Relaxed structures from a DFT study of interstitial H near the interface of amorphous Al2O3 on amorphous InGaZn4O7

They can include metastable forms and reference structures, such as a clean host or a free molecule. Learned potentials proposed many of the starting structures, and made any amorphous part.

A periodic cell (Al52Ga11HIn11O155Zn44, charge +1), relaxed in r2SCAN:
274
Lattice="11 0 0 0 11 0 0 0 25.5228" pbc="T T T"
O 2.199 0.325 0.017
Al 3.639 1.327 0.046
O 8.748 7.819 0.069
Zn 0.542 1.311 0.186
O 5.626 3.927 0.218
Zn 3.605 4.214 0.287
Al 10.599 4.613 0.36
Zn 5.158 8.715 0.389
Ga 6.687 0.433 0.51
Zn 10.866 8.001 0.585
O 7.103 9.655 0.576
O 3.276 8.809 0.723
In 7.239 5.492 0.774
O 3.069 5.706 1.314
O 5.961 7.192 1.364
Zn 8.657 2.144 1.507
O 3.973 1.895 1.697
O 10.47 1.492 1.854
O 6.884 1.224 2.146
O 10.847 4.482 2.141
In 7.759 8.321 2.136
O 7.77 3.767 2.156
O 0.874 7.668 2.232
In 5.729 3.051 2.405
Zn 1.386 5.782 2.384
O 8.404 6.375 2.376
Zn 4.469 6.518 2.432
Zn 2.461 8.869 2.564
Zn 10.784 10.822 2.818
O 9.553 9.28 2.94
O 1.723 10.629 2.994
Ga 3.057 0.929 3.056
Zn 0.358 2.784 3.149
O 4.904 4.833 3.3
In 8.965 4.778 3.621
O 3.824 7.895 3.643
O 6.978 9.491 3.646
Zn 10.615 7.767 3.717
O 2.184 2.426 3.777
O 4.421 10.949 3.791
Zn 6.334 0.496 3.871
O 1.963 5.479 4.342
O 5.463 2.436 4.452
Zn 5.291 8.909 4.483
Ga 8.672 9.977 4.59
O 10.237 3.344 4.709
In 3.4 3.86 4.689
O 10.307 0.124 4.78
Zn 5.777 5.724 4.832
O 9.936 6.284 4.92
O 0.966 8.372 5.016
Zn 2.626 7.281 5.092
O 7.693 0.391 5.342
O 7.593 4.984 5.281
Zn 1.026 10.319 5.335
O 6.394 7.36 5.581
Zn 4.36 0.566 5.672
In 0.408 4.861 5.687
O 8.987 8.605 5.768
Zn 9.477 1.574 5.891
Ga 8.174 6.841 5.913
O 4.669 4.662 6.085
O 2.508 0.28 6.16
In 6.479 3.228 6.195
O 5.085 9.769 6.209
O 1.878 3.616 6.616
O 3.325 7.727 6.835
In 10.757 7.991 6.763
Zn 6.681 10.795 6.93
Zn 1.579 1.679 7.004
O 5.454 1.447 7.068
O 8.23 2.436 7.13
Zn 5.425 8.159 7.266
O 0.613 6.158 7.398
Zn 2.923 9.617 7.377
O 0.831 9.585 7.467
O 10.759 1.519 7.559
O 8.832 6.921 7.726
Zn 4.708 5.114 7.973
O 6.27 4.023 8.211
Zn 2.401 6.801 8.215
O 6.786 9.57 8.417
Zn 9.725 2.877 8.517
Ga 1.998 3.858 8.494
O 5.631 6.742 8.545
Zn 4.264 1.2 8.582
Zn 0.092 10.911 8.653
Zn 7.018 2.327 8.782
O 2.592 2.143 8.87
Zn 7.305 5.61 8.888
Zn 10.267 5.718 8.933
O 3.89 10.313 8.927
O 3.141 5.136 9.118
In 8.383 8.511 9.221
O 8.811 4.472 9.324
O 0.42 4.023 9.39
O 9.56 10.167 9.676
O 2.348 7.759 9.825
O 5.72 1.388 9.943
O 8.59 2.046 10.06
Zn 5.71 10.224 10.065
O 10.427 7.173 10.212
O 1.192 0.006 10.268
O 7.539 7.054 10.434
Zn 5.532 7.281 10.399
In 2.86 9.624 10.682
Ga 8.58 0.377 10.81
In 2.177 1.727 10.978
Ga 1.071 7.285 11.028
Ga 8.442 3.684 11.094
Zn 3.47 5.126 11.213
O 4.772 8.842 11.244
O 6.619 3.922 11.324
O 7.228 10.296 11.296
Ga 5.431 2.487 11.38
Zn 0.425 4.411 11.357
Zn 10.816 10.026 11.417
O 3.729 3.206 11.511
Zn 8.992 6.943 11.746
O 3.508 0.328 11.805
O 9.622 4.953 11.822
O 4.941 6.146 11.942
O 1.702 5.793 12.021
O 1.199 8.824 12.028
O 0.732 2.679 12.146
O 9.769 0.431 12.199
O 9.406 8.645 12.637
Zn 6.477 5.314 12.755
O 8.458 2.66 12.866
Zn 4.734 7.849 12.979
Zn 7.75 9.58 13.017
O 5.654 1.63 13.112
Ga 10.19 2.003 13.124
Al 4.133 0.543 13.41
O 8.005 6.231 13.607
Zn 0.017 8.586 13.675
Zn 9.671 5.283 13.781
O 3.008 7.54 13.87
Zn 4.307 3.285 14.027
Al 1.998 6.086 14.005
Ga 7.114 2.442 14.097
Zn 1.579 2.7 14.134
O 6.335 8.314 14.109
O 2.723 4.448 14.214
O 0.215 6.673 14.216
O 3.205 1.681 14.277
O 6.177 4.087 14.318
O 4.225 9.99 14.326
O 0.221 1.253 14.397
O 10.521 3.726 14.377
O 7.206 10.627 14.596
O 1.233 9.621 14.824
Al 2.856 8.926 14.936
Al 7.573 7.311 14.965
Al 5.78 9.758 15.247
Al 0.368 0.002 15.534
O 7.786 1.898 15.748
O 9.038 7.839 15.835
O 9.711 10.437 15.943
Al 8.123 0.192 15.958
Al 5.885 4.777 16.044
O 4.351 5.717 16.014
O 1.817 6.022 15.982
Al 0.176 6.716 16.045
O 4.576 3.264 16.14
Al 10.74 3.779 16.098
Al 2.957 4.454 16.129
O 1.482 3.269 16.243
O 6.855 6.365 16.253
O 5.314 0.171 16.541
O 10.077 5.425 16.567
O 3.176 8.426 16.591
O 6.327 8.898 16.708
O 0.912 0.521 17.046
O 7.369 4.147 16.973
Al 9.729 8.981 16.953
Al 4.82 1.795 17.084
O 0.322 8.197 17.065
O 9.843 2.854 17.228
Al 3.494 6.512 17.402
Al 1.598 1.999 17.5
Al 7.945 2.535 17.517
Al 8.49 5.407 17.495
O 7.721 0.026 17.709
Al 6.399 7.471 17.813
Al 1.91 8.667 17.827
O 3.268 1.558 17.932
O 3.053 4.741 17.924
Al 6.06 10.254 17.965
O 6.136 2.34 18.206
O 4.997 6.581 18.46
O 7.756 6.616 18.589
O 2.402 7.208 18.629
O 9.471 9.446 18.657
O 2.2 10.049 18.847
O 1.07 2.937 18.904
O 8.772 1.912 19.092
Al 10.176 3.09 19.083
O 9.142 4.581 19.055
O 5.982 8.838 19.102
Al 8.923 0.151 19.217
Al 3.303 0.364 19.242
O 5.06 0.139 19.308
Al 2.446 4.164 19.442
Al 5.694 3.12 19.706
Al 9.989 8.496 20.038
O 3.888 3.134 20.113
O 6.416 4.707 20.065
O 1.121 5.29 20.078
Al 8.177 5.615 20.133
Al 5.159 5.952 20.103
O 0.713 8.416 20.148
O 10.668 0.268 20.285
Al 1.999 6.959 20.333
Al 1.168 10.151 20.422
O 9.364 6.966 20.454
O 7.736 10.841 20.539
Al 5.01 8.673 20.576
O 3.545 5.622 20.689
O 2.441 0.44 20.803
Al 6.08 0.366 20.82
O 10.52 3.063 20.935
O 3.278 8.362 20.984
O 5.855 2.081 21.137
O 5.771 7.181 21.257
Al 0.532 4.399 21.452
O 9.473 9.181 21.611
Al 10.734 1.469 21.665
O 5.275 10.026 21.654
Al 4.22 2.639 21.844
O 8.332 5.553 22.01
O 2.134 3.786 22.105
O 1.782 6.657 22.162
Al 9.015 7.308 22.16
Al 8.415 10.532 22.187
O 0.967 10.029 22.363
O 9.222 1.172 22.515
Al 3.219 5.344 22.517
Al 2.336 0.328 22.593
Al 2.861 8.146 22.718
O 3.939 1.177 22.82
O 4.661 4.096 22.822
O 6.837 0.338 23.009
O 1.048 1.611 22.967
O 10.735 4.837 22.997
O 7.632 7.896 23.038
Al 5.937 7.25 23.115
Al 8.904 4.61 23.347
O 4.115 6.9 23.313
O 10.396 7.513 23.282
O 7.524 3.381 23.413
Al 10.615 9.319 23.391
Al 5.072 10.591 23.377
O 3.251 9.866 23.498
Al 7.899 1.664 23.574
Al 0.757 6.382 23.723
Al 1.621 3.286 23.825
O 8.971 9.987 23.854
Al 6.005 4.219 23.96
O 2.257 5.139 24.132
O 5.775 8.913 24.077
O 6.453 5.885 24.207
O 1.861 7.912 24.233
Al 7.716 8.93 24.497
O 3.023 2.75 24.802
Al 2.141 9.579 25.037
O 5.074 0.385 25.113
O 0.348 3.179 25.131
O 8.973 4.842 25.135
O 0.308 9.63 25.098
H 9.019 6.981 25.179
O 8.031 1.456 25.299
Zn 3.051 6.79 25.251
O 0.264 6.173 25.469

A periodic cell (Al52Ga11HIn11O155Zn44, charge +1), relaxed in r2SCAN:
274
Lattice="11 0 0 0 11 0 0 0 25.5228" pbc="T T T"
O 2.232 0.356 0.008
Zn 0.493 1.189 0.112
Al 3.652 1.393 0.051
Zn 3.547 4.451 0.058
O 5.52 3.948 0.197
O 8.681 7.747 0.188
Al 10.624 4.431 0.362
Zn 5.076 8.628 0.354
Ga 6.66 0.461 0.522
Zn 2.171 7.084 0.45
O 7.028 9.688 0.58
In 7.523 5.767 0.692
O 3.211 8.877 0.808
Zn 10.426 8.612 0.873
O 2.927 5.654 1.428
O 5.98 7.193 1.404
Zn 8.615 2.233 1.463
O 3.98 1.886 1.72
O 10.438 1.538 1.811
O 6.87 1.327 2.134
O 7.779 3.917 2.083
O 10.86 4.446 2.132
O 0.877 7.632 2.071
In 7.708 8.392 2.131
In 5.71 3.184 2.274
Zn 4.435 6.515 2.375
Zn 1.321 5.707 2.612
O 8.559 6.526 2.58
O 9.664 9.299 2.632
Zn 2.403 8.914 2.682
Zn 10.752 10.918 2.822
Ga 3.063 0.949 3.051
Zn 0.357 2.748 3.145
O 1.688 10.678 3.056
O 4.874 4.881 3.306
Zn 10.469 7.7 3.637
O 3.822 7.905 3.641
O 7.009 9.617 3.628
In 8.943 4.761 3.657
O 2.174 2.425 3.807
O 4.413 10.977 3.834
Zn 6.29 0.663 3.887
O 5.503 2.534 4.388
O 1.976 5.445 4.443
Zn 5.302 8.953 4.455
Ga 8.591 10.049 4.62
O 10.207 3.274 4.702
In 3.454 3.829 4.662
O 10.218 0.087 4.751
Zn 5.742 5.758 4.819
O 0.941 8.33 4.876
O 10.019 6.171 4.981
Zn 2.631 7.276 5.098
O 7.567 5.017 5.297
Zn 0.967 10.268 5.298
O 7.647 0.446 5.405
O 9.053 8.48 5.419
O 6.362 7.396 5.557
Zn 4.271 0.484 5.722
In 0.413 4.757 5.744
Zn 9.439 1.603 5.897
Ga 8.131 6.835 5.868
O 4.659 4.679 6.091
O 2.425 0.207 6.19
In 6.44 3.243 6.207
O 5.106 9.757 6.206
In 10.74 7.881 6.642
O 1.882 3.558 6.659
O 3.275 7.738 6.851
O 5.37 1.464 7.033
Zn 1.556 1.641 7.043
Zn 6.623 10.832 6.974
O 8.197 2.474 7.151
Zn 5.375 8.162 7.265
O 0.61 6.107 7.431
O 0.712 9.523 7.401
Zn 2.794 9.586 7.444
O 10.715 1.491 7.548
O 8.863 7.043 7.642
Zn 4.671 5.12 7.976
O 6.221 4.016 8.238
Zn 2.366 6.773 8.227
O 6.78 9.591 8.438
Zn 9.722 2.876 8.531
Ga 1.986 3.834 8.527
O 5.614 6.746 8.538
Zn 4.245 1.189 8.595
Zn 0.049 10.863 8.632
Zn 7.013 2.342 8.801
O 2.569 2.115 8.892
Zn 7.245 5.582 8.944
Zn 10.263 5.722 8.946
O 3.861 10.297 8.917
O 3.12 5.125 9.139
In 8.386 8.512 9.209
O 8.794 4.499 9.313
O 0.395 3.989 9.407
O 9.533 10.172 9.693
O 2.322 7.768 9.816
O 5.71 1.385 9.937
O 8.589 2.061 10.068
Zn 5.711 10.226 10.084
O 10.41 7.174 10.223
O 1.176 10.98 10.237
O 7.531 7.058 10.42
Zn 5.518 7.285 10.398
In 2.853 9.616 10.694
Ga 8.574 0.393 10.832
In 2.149 1.704 10.987
Ga 1.06 7.284 11.034
Ga 8.439 3.687 11.107
Zn 3.466 5.112 11.24
O 4.769 8.844 11.246
O 6.613 3.924 11.316
O 7.208 10.339 11.334
Ga 5.421 2.486 11.38
Zn 0.423 4.404 11.372
Zn 10.803 10.018 11.417
O 3.715 3.191 11.497
O 3.492 0.319 11.811
O 9.618 4.951 11.823
Zn 8.977 6.949 11.753
O 4.943 6.146 11.941
O 1.696 5.791 12.02
O 1.195 8.823 12.034
O 9.785 0.443 12.198
O 0.732 2.675 12.162
O 9.406 8.656 12.634
Zn 6.471 5.307 12.767
O 8.45 2.654 12.867
Zn 4.742 7.847 12.989
Zn 7.75 9.585 13.029
O 5.647 1.63 13.11
Ga 10.186 2.008 13.146
Al 4.133 0.537 13.412
O 8.006 6.237 13.599
Zn 0.015 8.592 13.686
Zn 9.67 5.284 13.788
O 3.008 7.537 13.865
Al 1.997 6.081 14.016
Ga 7.113 2.429 14.107
Zn 1.584 2.687 14.147
Zn 4.312 3.274 14.056
O 6.347 8.323 14.104
O 2.723 4.439 14.209
O 0.21 6.673 14.208
O 3.208 1.67 14.286
O 6.184 4.08 14.324
O 4.233 9.985 14.326
O 0.218 1.249 14.413
O 10.51 3.72 14.384
O 7.211 10.641 14.601
O 1.24 9.623 14.831
Al 2.861 8.921 14.937
Al 7.578 7.313 14.969
Al 5.789 9.763 15.254
Al 0.373 0 15.554
O 7.798 1.896 15.755
O 9.059 7.823 15.832
Al 8.132 0.188 15.971
O 4.344 5.706 16.005
O 1.806 6.012 15.968
Al 0.168 6.718 16.041
O 9.716 10.424 15.953
O 4.585 3.258 16.146
Al 10.747 3.771 16.105
Al 2.952 4.453 16.134
Al 5.891 4.779 16.053
O 1.488 3.262 16.248
O 6.832 6.372 16.235
O 5.321 0.164 16.548
O 10.091 5.416 16.573
O 3.189 8.414 16.585
O 6.367 8.902 16.702
O 7.385 4.152 16.979
Al 9.733 8.968 16.969
O 0.911 0.532 17.062
Al 4.83 1.79 17.093
O 0.332 8.192 17.068
O 9.846 2.856 17.241
Al 3.517 6.502 17.41
Al 1.61 2.004 17.523
Al 7.952 2.53 17.525
Al 8.528 5.38 17.524
O 7.733 0.027 17.72
Al 6.418 7.464 17.803
Al 1.924 8.655 17.823
O 3.281 1.548 17.938
O 3.057 4.738 17.925
Al 6.075 10.25 17.973
O 6.153 2.336 18.203
O 5.024 6.557 18.444
O 7.781 6.611 18.573
O 2.426 7.206 18.632
O 9.474 9.433 18.67
O 2.219 10.036 18.84
O 1.085 2.947 18.921
O 8.777 1.906 19.103
Al 10.187 3.077 19.098
O 9.165 4.58 19.083
O 5.975 8.827 19.086
Al 8.935 0.143 19.238
Al 3.324 0.35 19.242
O 5.084 0.138 19.318
Al 2.49 4.188 19.473
Al 5.727 3.105 19.714
O 3.927 3.121 20.116
O 6.443 4.697 20.059
O 1.132 5.3 20.088
Al 8.179 5.624 20.145
Al 5.181 5.938 20.094
Al 9.999 8.504 20.065
O 0.726 8.408 20.152
O 10.678 0.248 20.274
Al 2.026 6.969 20.34
Al 1.189 10.139 20.421
O 9.341 6.989 20.474
Al 5.029 8.655 20.579
O 7.755 10.81 20.564
O 3.559 5.596 20.66
Al 6.101 0.35 20.841
O 2.453 0.425 20.791
O 10.523 3.029 20.945
O 3.3 8.351 21.002
O 5.897 2.071 21.146
O 5.835 7.168 21.212
Al 0.55 4.364 21.433
Al 10.739 1.43 21.67
O 9.519 9.187 21.654
O 5.294 10.004 21.664
Al 4.262 2.636 21.853
O 8.344 5.545 22.022
O 2.163 3.781 22.085
O 1.826 6.664 22.159
Al 9.023 7.29 22.193
Al 8.401 10.486 22.236
O 0.976 10.042 22.366
O 9.238 1.128 22.543
Al 3.261 5.346 22.528
Al 2.362 0.317 22.576
O 3.959 1.16 22.794
O 4.692 4.096 22.833
Al 2.95 8.085 22.776
O 1.07 1.597 22.943
O 6.846 0.316 23.017
O 10.749 4.827 22.964
O 7.636 7.924 23.027
Al 5.96 7.227 23.096
O 4.183 6.836 23.208
Al 8.919 4.569 23.331
O 10.428 7.498 23.291
O 7.522 3.366 23.406
Al 10.622 9.311 23.365
Al 5.09 10.574 23.394
O 3.268 9.847 23.508
Al 7.898 1.653 23.572
Al 0.805 6.362 23.636
Al 1.643 3.244 23.79
O 8.979 9.941 23.91
Al 6.024 4.226 24.008
O 2.194 5.121 24.137
O 5.756 8.871 24.093
O 6.541 5.885 24.217
O 1.869 7.901 24.274
Al 7.743 8.855 24.572
O 3.045 2.787 24.775
Al 2.164 9.626 25.023
O 5.067 0.425 25.097
O 0.373 3.078 25.092
O 9.035 4.684 25.133
O 0.316 9.74 25.087
O 8.029 1.451 25.296
O 0.153 6.103 25.401
H 10.299 6.592 25.384

A periodic cell (Al52Ga11HIn11O155Zn44, net moment 1 μB), relaxed in r2SCAN:
274
Lattice="11 0 0 0 11 0 0 0 25.5228" pbc="T T T"
Al 3.636 1.321 0.029
O 8.752 7.817 0.064
Zn 0.544 1.318 0.198
O 5.626 3.908 0.2
Zn 3.624 4.167 0.35
Al 10.594 4.613 0.357
Zn 5.145 8.686 0.388
Ga 6.677 0.421 0.511
Zn 10.852 7.991 0.595
O 7.095 9.643 0.575
O 3.263 8.799 0.715
In 7.221 5.463 0.782
O 3.06 5.677 1.329
O 5.953 7.176 1.361
Zn 8.65 2.133 1.511
O 3.965 1.896 1.679
O 10.463 1.48 1.843
O 6.88 1.209 2.146
O 10.842 4.474 2.133
In 7.753 8.305 2.145
O 7.753 3.751 2.156
O 0.878 7.65 2.223
In 5.723 3.028 2.441
Zn 1.38 5.76 2.417
O 8.405 6.359 2.355
Zn 4.468 6.5 2.443
Zn 2.459 8.858 2.568
Zn 10.78 10.817 2.825
O 9.552 9.266 2.953
O 1.723 10.623 2.97
Ga 3.056 0.924 3.051
Zn 0.351 2.776 3.152
O 4.901 4.816 3.313
In 8.956 4.769 3.621
O 3.821 7.886 3.642
Zn 10.627 7.756 3.714
O 6.983 9.469 3.664
O 2.181 2.419 3.766
O 4.429 10.932 3.759
Zn 6.353 0.455 3.861
O 1.948 5.478 4.361
O 5.436 2.401 4.484
Zn 5.271 8.919 4.487
Ga 8.689 9.965 4.612
O 10.224 3.331 4.707
In 3.382 3.856 4.716
O 10.319 0.117 4.786
Zn 5.771 5.733 4.842
O 9.917 6.298 4.916
O 0.98 8.386 5.001
Zn 2.628 7.269 5.1
O 7.7 0.385 5.343
O 7.584 4.978 5.277
Zn 1.056 10.336 5.33
Zn 4.396 0.637 5.634
O 6.402 7.369 5.587
In 0.386 4.858 5.709
O 8.988 8.624 5.835
Zn 9.487 1.587 5.879
Ga 8.184 6.841 5.917
O 2.544 0.316 6.133
O 4.677 4.662 6.097
In 6.49 3.24 6.202
O 5.057 9.792 6.213
O 1.891 3.622 6.626
O 3.345 7.724 6.833
In 10.794 8.021 6.76
Zn 6.679 10.797 6.927
Zn 1.584 1.686 6.994
O 5.483 1.454 7.093
O 8.241 2.438 7.133
Zn 5.439 8.157 7.257
Zn 2.999 9.646 7.327
O 0.619 6.184 7.411
O 0.887 9.61 7.458
O 10.77 1.521 7.562
O 8.795 6.875 7.742
Zn 4.718 5.118 7.981
O 6.282 4.028 8.226
Zn 2.415 6.815 8.22
O 6.782 9.571 8.415
Zn 9.728 2.885 8.508
Ga 2.008 3.863 8.5
Zn 4.268 1.208 8.579
O 5.632 6.749 8.553
Zn 0.106 10.911 8.646
Zn 7.019 2.317 8.774
O 2.605 2.152 8.894
Zn 7.325 5.621 8.863
Zn 10.276 5.721 8.924
O 3.904 10.321 8.933
O 3.152 5.138 9.137
In 8.39 8.503 9.183
O 8.823 4.473 9.338
O 0.433 4.028 9.403
O 9.567 10.158 9.674
O 2.372 7.749 9.847
O 5.719 1.393 9.953
O 8.595 2.045 10.062
Zn 5.716 10.227 10.062
O 10.441 7.166 10.223
O 1.194 0.007 10.274
O 7.546 7.072 10.44
Zn 5.542 7.289 10.402
In 2.865 9.63 10.672
Ga 8.587 0.373 10.802
In 2.179 1.732 10.982
Ga 1.083 7.28 11.035
Ga 8.448 3.687 11.088
Zn 3.479 5.132 11.202
O 6.628 3.919 11.341
O 4.776 8.85 11.251
O 7.222 10.319 11.309
Ga 5.441 2.487 11.386
Zn 0.427 4.415 11.358
Zn 10.818 10.016 11.403
O 3.743 3.214 11.569
Zn 9.001 6.948 11.734
O 3.5 0.33 11.816
O 9.624 4.954 11.833
O 4.945 6.15 11.948
O 1.709 5.793 12.042
O 1.201 8.822 12.035
O 9.775 0.422 12.197
O 0.735 2.681 12.157
O 9.404 8.64 12.653
Zn 6.486 5.321 12.752
O 8.464 2.659 12.876
Zn 4.731 7.852 12.974
Zn 7.75 9.582 13.012
O 5.654 1.626 13.124
Ga 10.191 1.994 13.116
Al 4.129 0.55 13.417
O 8.005 6.231 13.618
Zn 0.022 8.589 13.675
Zn 9.673 5.29 13.783
O 3.011 7.544 13.88
Zn 4.296 3.296 13.983
Al 2.001 6.088 14.002
Ga 7.113 2.445 14.097
Zn 1.573 2.705 14.136
O 6.328 8.315 14.112
O 2.717 4.452 14.228
O 0.224 6.678 14.234
O 3.201 1.686 14.288
O 6.172 4.088 14.316
O 4.222 9.997 14.332
O 0.208 1.263 14.411
O 10.533 3.742 14.384
O 7.207 10.623 14.6
O 1.234 9.63 14.828
Al 2.855 8.933 14.938
Al 7.566 7.314 14.966
Al 5.778 9.757 15.244
Al 0.365 0.007 15.539
O 7.782 1.898 15.752
O 9.018 7.846 15.847
O 9.71 10.441 15.947
Al 8.121 0.193 15.959
Al 5.881 4.774 16.037
O 4.352 5.716 16.015
O 1.832 6.029 16.004
O 4.573 3.265 16.136
Al 10.742 3.785 16.102
Al 2.967 4.443 16.131
Al 0.191 6.715 16.058
O 1.482 3.272 16.252
O 6.849 6.365 16.254
O 5.312 0.173 16.542
O 10.082 5.432 16.58
O 3.172 8.435 16.593
O 6.31 8.897 16.709
O 7.369 4.149 16.967
Al 9.724 8.983 16.953
O 0.908 0.524 17.052
Al 4.816 1.797 17.077
O 0.319 8.203 17.066
O 9.841 2.858 17.228
Al 3.476 6.509 17.392
Al 1.597 2.001 17.506
Al 7.943 2.54 17.514
Al 8.485 5.413 17.492
O 7.717 0.018 17.708
Al 6.388 7.47 17.809
Al 1.907 8.673 17.828
O 3.267 1.554 17.931
O 3.057 4.734 17.929
Al 6.054 10.254 17.966
O 6.133 2.34 18.2
O 4.981 6.589 18.456
O 7.743 6.614 18.59
O 2.388 7.207 18.624
O 9.469 9.446 18.656
O 1.068 2.937 18.909
O 2.197 10.051 18.85
O 8.767 1.911 19.085
Al 10.171 3.09 19.083
O 9.131 4.579 19.053
O 5.981 8.838 19.101
Al 8.918 0.151 19.216
Al 3.301 0.366 19.247
O 5.058 0.139 19.313
Al 2.448 4.17 19.451
Al 5.687 3.112 19.702
Al 9.983 8.495 20.036
O 3.882 3.12 20.11
O 6.404 4.702 20.055
O 1.108 5.291 20.07
Al 8.166 5.614 20.13
Al 5.148 5.947 20.093
O 0.708 8.421 20.145
O 10.661 0.271 20.279
Al 1.988 6.959 20.327
O 9.36 6.963 20.447
Al 1.16 10.156 20.424
O 7.731 10.841 20.535
Al 5.007 8.665 20.57
O 3.533 5.608 20.673
O 2.436 0.437 20.806
Al 6.078 0.361 20.833
O 10.508 3.06 20.932
O 3.275 8.353 20.975
O 5.852 2.079 21.135
O 5.769 7.171 21.245
Al 0.521 4.398 21.446
O 9.46 9.179 21.601
Al 10.729 1.468 21.667
O 5.27 10.014 21.651
Al 4.216 2.631 21.841
O 8.319 5.554 22
O 2.124 3.787 22.093
O 1.776 6.656 22.148
Al 9.007 7.308 22.153
Al 8.409 10.528 22.185
O 0.948 10.04 22.361
O 9.216 1.167 22.514
Al 3.213 5.341 22.512
Al 2.326 0.326 22.599
Al 2.869 8.13 22.714
O 3.935 1.17 22.816
O 4.654 4.092 22.808
O 6.828 0.335 22.992
O 1.045 1.618 22.958
O 10.718 4.843 22.98
O 7.624 7.894 23.031
Al 5.931 7.239 23.109
Al 8.888 4.612 23.343
O 4.113 6.885 23.291
O 10.392 7.515 23.265
O 7.516 3.376 23.4
Al 10.609 9.317 23.397
Al 5.065 10.574 23.377
O 3.245 9.854 23.484
Al 7.89 1.661 23.571
Al 0.745 6.378 23.708
Al 1.623 3.295 23.825
O 8.961 9.982 23.849
Al 5.994 4.213 23.953
O 2.238 5.14 24.115
O 5.766 8.902 24.074
O 6.453 5.876 24.192
O 1.861 7.902 24.219
Al 7.711 8.919 24.5
O 3.027 2.755 24.793
Al 2.135 9.568 25.031
O 5.069 0.374 25.101
O 0.345 3.183 25.12
O 8.966 4.838 25.128
O 0.304 9.613 25.094
H 9.002 6.964 25.195
O 8.015 1.448 25.293
Zn 2.989 6.758 25.277
O 2.193 0.324 25.495
O 0.255 6.171 25.451
